Relaxed structures from a DFT study of gaseous CaBr2; name: calcium dibromide

They can include metastable forms and fragments. An ion may have rearranged or come apart. Learned potentials proposed many of the starting structures.

The neutral form of CaBr2 (2 Br and 1 Ca atoms, singlet), relaxed in ωB97X-D3(BJ):
3
pbc="F F F"
Ca 0 0 0
Br 2.429 -0.221 0.893
Br -2.429 0.221 -0.893

The cation of CaBr2 (2 Br and 1 Ca atoms, charge +1, doublet), relaxed in ωB97X-D3(BJ):
3
pbc="F F F"
Ca 1.309 -0.426 -0.484
Br -1.182 0.106 -1.092
Br -0.127 0.32 1.576

The anion of CaBr2 (2 Br and 1 Ca atoms, charge -1, doublet), relaxed in ωB97X-D3(BJ):
3
pbc="F F F"
Ca 0.03 -0.832 -0.281
Br 2.163 0.217 0.96
Br -2.194 0.615 -0.679
